Relaxed structures: In0.1875Ga0.8125N/In0.0625Ga0.9375N on GaN(0001)

Each layer is strained to the substrate's lattice, and an alloy is one quasirandom cell.

A superlattice of the two layers (Ga43In5N48), relaxed in r2SCAN:
96
Lattice="6.364 0 0 -3.182 5.5114 0 0 0 31.7621" pbc="T T T"
N 3.182 1.734 0.657
N 0 1.838 0.71
N -1.501 4.648 0.656
N 1.501 4.648 0.656
Ga 1.598 0.917 1.367
Ga 4.766 0.917 1.367
Ga 0 3.684 1.362
In 3.182 3.676 1.41
N 1.595 0.919 3.346
N 4.769 0.919 3.346
N 0 3.679 3.334
N 3.182 3.675 3.518
Ga 0 1.843 4.001
Ga -1.573 4.6 4.043
Ga 1.573 4.6 4.043
Ga 3.182 1.823 4.056
N 0 1.849 5.969
N 3.182 1.84 6.012
N -1.582 4.591 5.987
N 1.582 4.591 5.987
Ga 1.584 0.911 6.624
Ga 4.78 0.911 6.624
Ga 3.182 3.693 6.647
Ga 0 3.684 6.654
N 1.577 0.823 8.538
N 4.787 0.822 8.538
N 0 3.765 8.606
N 3.182 3.78 8.623
Ga -1.578 4.61 9.305
Ga 1.578 4.61 9.305
In 0 1.836 9.424
In 3.182 1.824 9.375
N -1.498 4.655 11.292
N 1.498 4.655 11.292
N 3.182 1.735 11.496
N 0 1.837 11.565
Ga 1.6 0.892 12.135
Ga 4.764 0.892 12.135
Ga 0 3.712 12.078
In 3.182 3.715 12.125
N 1.593 0.896 14.1
N 4.771 0.896 14.1
N 0 3.684 14.066
N 3.182 3.672 14.246
Ga 0 1.835 14.727
Ga 3.182 1.81 14.776
Ga -1.574 4.589 14.799
Ga 1.574 4.589 14.799
N 0 1.835 16.698
N 3.182 1.821 16.729
N -1.581 4.59 16.743
N 1.581 4.59 16.743
Ga 1.586 0.918 17.378
Ga 4.778 0.918 17.378
Ga 0 3.661 17.387
Ga 3.182 3.665 17.363
N 1.587 0.918 19.331
N 4.777 0.918 19.331
N 0 3.666 19.337
N 3.182 3.67 19.315
Ga 0 1.833 19.995
Ga 3.182 1.839 19.972
Ga -1.596 4.587 19.972
Ga 1.596 4.587 19.972
N 3.182 1.845 21.921
N -1.599 4.587 21.921
N 1.599 4.587 21.921
N 0 1.836 21.957
Ga 1.607 0.908 22.572
Ga 4.757 0.908 22.572
Ga 0 3.692 22.57
Ga 3.182 3.673 22.595
N 1.686 0.865 24.506
N 4.678 0.865 24.506
N 0 3.786 24.505
N 3.182 3.675 24.568
In 0 1.839 25.247
Ga 3.182 1.83 25.219
Ga -1.584 4.598 25.219
Ga 1.584 4.598 25.219
N 3.182 1.838 27.194
N -1.59 4.595 27.194
N 1.59 4.595 27.194
N 0 1.839 27.356
Ga 1.605 0.913 27.89
Ga 4.759 0.913 27.89
Ga 0 3.692 27.891
Ga 3.182 3.676 27.863
N 1.593 0.92 29.836
N 4.771 0.92 29.836
N 0 3.678 29.837
N 3.182 3.676 29.838
Ga 0 1.839 30.49
Ga 3.182 1.825 30.485
Ga -1.579 4.603 30.483
Ga 1.579 4.603 30.483
